Relaxed surfaces of SiC (F-43m)

Miller indices refer to the conventional cell with roughly a = 4.4 Å. A slab's termination, or an adsorbate's site, needn't be the most stable one. Unless it was free, the lattice is the bulk crystal's, which may come from another functional.

A (110) slab (5 C and 5 Si atoms), relaxed in r2SCAN:
10
Lattice="3.0804 0 0 0 4.3564 0 0 0 19.8808" pbc="T T F"
C 1.54 1.024 6.866
Si 0 0.18 7.1
Si 1.54 2.139 8.348
C 0 3.207 8.384
C 1.54 1.077 9.94
Si 0 4.337 9.94
Si 1.54 2.139 11.532
C 0 3.207 11.497
Si 0 0.18 12.781
C 1.54 1.024 13.014

A (110) slab with O added as an adsorbate (10 C, 1 O and 10 Si atoms), relaxed in r2SCAN with the first 12 atoms held:
21
Lattice="3.0804 4.3564 0 -3.0804 4.3564 0 0 0 19.8808" pbc="T T F"
C -1.54 5.381 5.616
C 1.54 5.381 5.616
Si 0 0.18 5.85
Si 0 4.537 5.85
C 0 3.207 7.134
Si -1.54 6.495 7.098
Si 1.54 6.495 7.098
C 0 7.563 7.134
Si 0 4.337 8.69
C -1.54 5.434 8.69
C 1.54 5.434 8.69
Si 0 8.694 8.69
Si 1.54 2.287 10.161
C -0.055 3.231 10.217
C 0.055 7.587 10.217
Si 1.54 6.405 10.306
C -1.54 5.55 11.534
Si -2.828 4.286 11.781
Si -0.252 4.287 11.78
C 1.54 5.013 11.817
O -1.54 3.419 12.638

A (110) slab with O added as an adsorbate (10 C, 1 O and 10 Si atoms, net moment 2 μB), relaxed in r2SCAN with the first 12 atoms held:
21
Lattice="3.0804 4.3564 0 -3.0804 4.3564 0 0 0 19.8808" pbc="T T F"
C -1.54 5.381 5.616
C 1.54 5.381 5.616
Si 0 0.18 5.85
Si 0 4.537 5.85
C 0 3.207 7.134
Si -1.54 6.495 7.098
Si 1.54 6.495 7.098
C 0 7.563 7.134
Si 0 4.337 8.69
C -1.54 5.434 8.69
C 1.54 5.434 8.69
Si 0 8.694 8.69
Si -1.526 6.515 10.249
C 0.001 7.592 10.201
C 0 3.216 10.263
Si 1.527 6.512 10.252
Si 0 4.509 11.587
C -1.577 5.308 11.67
C 1.58 5.303 11.675
Si 0.005 8.564 11.887
O 0.022 7.459 12.998

A (110) slab with O added as an adsorbate (10 C, 1 O and 10 Si atoms), relaxed in r2SCAN with the first 12 atoms held:
21
Lattice="3.0804 4.3564 0 -3.0804 4.3564 0 0 0 19.8808" pbc="T T F"
C -1.54 5.381 5.616
C 1.54 5.381 5.616
Si 0 0.18 5.85
Si 0 4.537 5.85
C 0 3.207 7.134
Si -1.54 6.495 7.098
Si 1.54 6.495 7.098
C 0 7.563 7.134
Si 0 4.337 8.69
C -1.54 5.434 8.69
C 1.54 5.434 8.69
Si 0 8.694 8.69
C -0.02 3.222 10.24
Si -1.54 6.515 10.231
C 0.021 7.578 10.24
Si 1.54 6.48 10.295
Si 0.061 4.44 11.644
Si 3.02 4.44 11.644
C 1.54 5.391 11.787
C -1.54 5.456 11.863
O 1.54 2.29 12.535

A (110) slab (10 C and 10 Si atoms), relaxed in r2SCAN with the first 12 atoms held:
20
Lattice="3.0804 4.3564 0 -3.0804 4.3564 0 0 0 19.8808" pbc="T T F"
C -1.54 5.381 5.616
C 1.54 5.381 5.616
Si 0 0.18 5.85
Si 0 4.537 5.85
C 0 3.207 7.134
Si -1.54 6.495 7.098
Si 1.54 6.495 7.098
C 0 7.563 7.134
Si 0 4.337 8.69
C -1.54 5.434 8.69
C 1.54 5.434 8.69
Si 0 8.694 8.69
C 0 3.207 10.248
C 0 7.563 10.248
Si -1.54 6.497 10.283
Si 1.54 6.496 10.283
Si 0.001 0.18 11.53
Si 0 4.537 11.53
C -1.54 5.381 11.765
C 1.54 5.379 11.764

A (110) slab with S added as an adsorbate (10 C, 1 S and 10 Si atoms), relaxed in r2SCAN with the first 12 atoms held:
21
Lattice="3.0804 4.3564 0 -3.0804 4.3564 0 0 0 19.8808" pbc="T T F"
C -1.54 5.381 5.616
C 1.54 5.381 5.616
Si 0 0.18 5.85
Si 0 4.537 5.85
C 0 3.207 7.134
Si -1.54 6.495 7.098
Si 1.54 6.495 7.098
C 0 7.563 7.134
Si 0 4.337 8.69
C -1.54 5.434 8.69
C 1.54 5.434 8.69
Si 0 8.694 8.69
C 0.01 3.233 10.231
Si 1.54 6.498 10.216
C -0.01 7.59 10.23
Si -1.54 6.505 10.275
Si -2.95 4.373 11.716
Si -0.132 4.375 11.715
C -1.541 5.453 11.765
C 1.539 5.404 11.853
S -1.542 2.592 12.949
